Relaxed structures: Fm-3m Co2FeGa(111) on Pnma PdSi(101)

4 cells of Co2FeGa(111) on 2 of PdSi(101), with [1-21] along [010]; the film is strained by +4.0% and −1.5% in the plane and −1.4% along its normal. The learned potential PET-MAD placed the film on the substrate, for up to three pairs of terminations. DFT then relaxed up to 6 Å on each side of the interface, with the rest of the substrate held and the rest of the film rigid, and the same atoms of each slab alone.

The interface (32 Co, 16 Fe, 16 Ga, 24 Pd and 24 Si atoms), relaxed in r2SCAN+rVV10:
112
Lattice="6.8223 0 0 0 8.3156 0 0 0 38.4" pbc="T T F"
Pd 2.553 3.896 7.149
Pd 5.964 3.896 7.149
Si 2.555 1.481 7.225
Si 5.966 1.481 7.225
Pd 0.845 8.047 7.163
Pd 4.257 8.047 7.163
Si 2.555 6.274 7.764
Si 5.967 6.274 7.764
Si 0.849 4.335 8.697
Si 4.26 4.335 8.697
Si 0.856 0.78 9.284
Si 4.268 0.78 9.284
Pd 2.563 2.489 9.604
Pd 5.974 2.489 9.604
Pd 0.851 6.646 9.643
Pd 4.262 6.646 9.643
Pd 2.557 0.103 11.148
Pd 5.968 0.103 11.148
Pd 0.853 4.231 11.156
Pd 4.264 4.231 11.156
Si 2.557 5.992 11.397
Si 5.969 5.992 11.397
Si 2.558 2.482 11.981
Si 5.97 2.482 11.981
Si 0.853 0.513 12.855
Si 4.264 0.513 12.855
Si 4.269 5.283 13.529
Si 0.843 5.288 13.572
Pd 2.523 7.053 13.631
Pd 0.856 2.901 13.691
Pd 4.259 2.866 13.684
Pd 6.005 7.049 13.65
Pd 4.269 0.41 15.155
Pd 0.835 0.658 15.24
Pd 2.589 4.665 15.222
Pd 5.927 4.669 15.246
Si 2.648 2.279 15.721
Si 5.865 2.288 15.713
Si 2.68 7.013 16.06
Si 5.816 7.04 16.138
Pd 0.825 3.313 17.224
Pd 4.23 5.605 17.374
Pd 4.264 1.587 17.493
Pd 0.862 7.583 17.539
Si 6.557 5.49 18.332
Si 6.568 1.381 18.44
Si 3.114 3.538 18.375
Si 3.169 7.734 18.488
Co 5.438 3.513 19.023
Co 2.014 5.556 19.017
Co 5.429 7.653 19.038
Co 2.014 1.432 19.081
Fe 0.905 3.502 19.924
Fe 4.326 1.425 20.009
Fe 4.316 5.571 19.963
Fe 0.913 7.664 20.042
Co 6.615 1.429 20.728
Co 3.188 3.503 20.691
Co 6.604 5.577 20.666
Co 3.207 7.653 20.745
Ga 5.481 3.507 21.533
Ga 2.067 5.578 21.539
Ga 2.085 1.434 21.566
Ga 5.498 7.649 21.555
Co 0.955 3.506 22.338
Co 4.381 1.422 22.371
Co 4.369 5.581 22.351
Co 0.968 7.662 22.382
Fe 6.666 1.43 23.206
Fe 3.248 3.507 23.194
Fe 6.661 5.579 23.193
Fe 3.258 7.661 23.211
Co 2.13 1.428 24
Co 5.538 3.506 23.987
Co 2.126 5.582 23.99
Co 5.543 7.66 23.997
Ga 4.428 1.427 24.822
Ga 1.016 3.506 24.822
Ga 4.428 5.585 24.822
Ga 1.016 7.663 24.822
Co 6.702 1.427 25.627
Co 3.291 3.506 25.627
Co 6.702 5.585 25.627
Co 3.291 7.663 25.627
Fe 2.154 1.427 26.431
Fe 5.565 3.506 26.431
Fe 2.154 5.585 26.431
Fe 5.565 7.663 26.431
Co 4.428 1.427 27.235
Co 1.016 3.506 27.235
Co 4.428 5.585 27.235
Co 1.016 7.663 27.235
Ga 6.702 1.427 28.04
Ga 3.291 3.506 28.04
Ga 6.702 5.585 28.04
Ga 3.291 7.663 28.04
Co 2.154 1.427 28.844
Co 5.565 3.506 28.844
Co 2.154 5.585 28.844
Co 5.565 7.663 28.844
Fe 4.428 1.427 29.649
Fe 1.016 3.506 29.649
Fe 4.428 5.585 29.649
Fe 1.016 7.663 29.649
Co 6.702 1.427 30.453
Co 3.291 3.506 30.453
Co 6.702 5.585 30.453
Co 3.291 7.663 30.453
Ga 2.154 1.427 31.258
Ga 5.565 3.506 31.258
Ga 2.154 5.585 31.258
Ga 5.565 7.663 31.258

The strained slab of Fm-3m Co2FeGa(111) alone (32 Co, 16 Fe and 16 Ga atoms), relaxed in r2SCAN+rVV10:
64
Lattice="6.8223 0 0 0 8.3156 0 0 0 25.6" pbc="T T F"
Co 1.928 1.458 6.776
Co 5.339 3.537 6.776
Co 1.928 5.616 6.776
Co 5.339 7.694 6.776
Fe 4.235 1.465 7.599
Fe 0.824 3.544 7.599
Fe 4.235 5.623 7.599
Fe 0.824 7.702 7.599
Co 6.535 1.466 8.181
Co 3.124 3.545 8.181
Co 6.535 5.624 8.181
Co 3.124 7.703 8.181
Ga 1.999 1.463 9.161
Ga 5.41 3.542 9.161
Ga 1.999 5.621 9.161
Ga 5.41 7.7 9.161
Co 4.301 1.463 9.948
Co 0.889 3.542 9.948
Co 4.301 5.621 9.948
Co 0.889 7.7 9.948
Fe 6.591 1.463 10.75
Fe 3.18 3.542 10.75
Fe 6.591 5.621 10.75
Fe 3.18 7.7 10.75
Co 2.058 1.463 11.566
Co 5.469 3.542 11.566
Co 2.058 5.621 11.566
Co 5.469 7.7 11.566
Ga 4.358 1.463 12.398
Ga 0.947 3.542 12.398
Ga 4.358 5.621 12.398
Ga 0.947 7.7 12.398
Co 6.632 1.463 13.202
Co 3.221 3.542 13.202
Co 6.632 5.621 13.202
Co 3.221 7.7 13.202
Fe 2.084 1.463 14.007
Fe 5.495 3.542 14.007
Fe 2.084 5.621 14.007
Fe 5.495 7.7 14.007
Co 4.358 1.463 14.811
Co 0.947 3.542 14.811
Co 4.358 5.621 14.811
Co 0.947 7.7 14.811
Ga 6.632 1.463 15.616
Ga 3.221 3.542 15.616
Ga 6.632 5.621 15.616
Ga 3.221 7.7 15.616
Co 2.084 1.463 16.42
Co 5.495 3.542 16.42
Co 2.084 5.621 16.42
Co 5.495 7.7 16.42
Fe 4.358 1.463 17.225
Fe 0.947 3.542 17.225
Fe 4.358 5.621 17.225
Fe 0.947 7.7 17.225
Co 6.632 1.463 18.029
Co 3.221 3.542 18.029
Co 6.632 5.621 18.029
Co 3.221 7.7 18.029
Ga 2.084 1.463 18.834
Ga 5.495 3.542 18.834
Ga 2.084 5.621 18.834
Ga 5.495 7.7 18.834
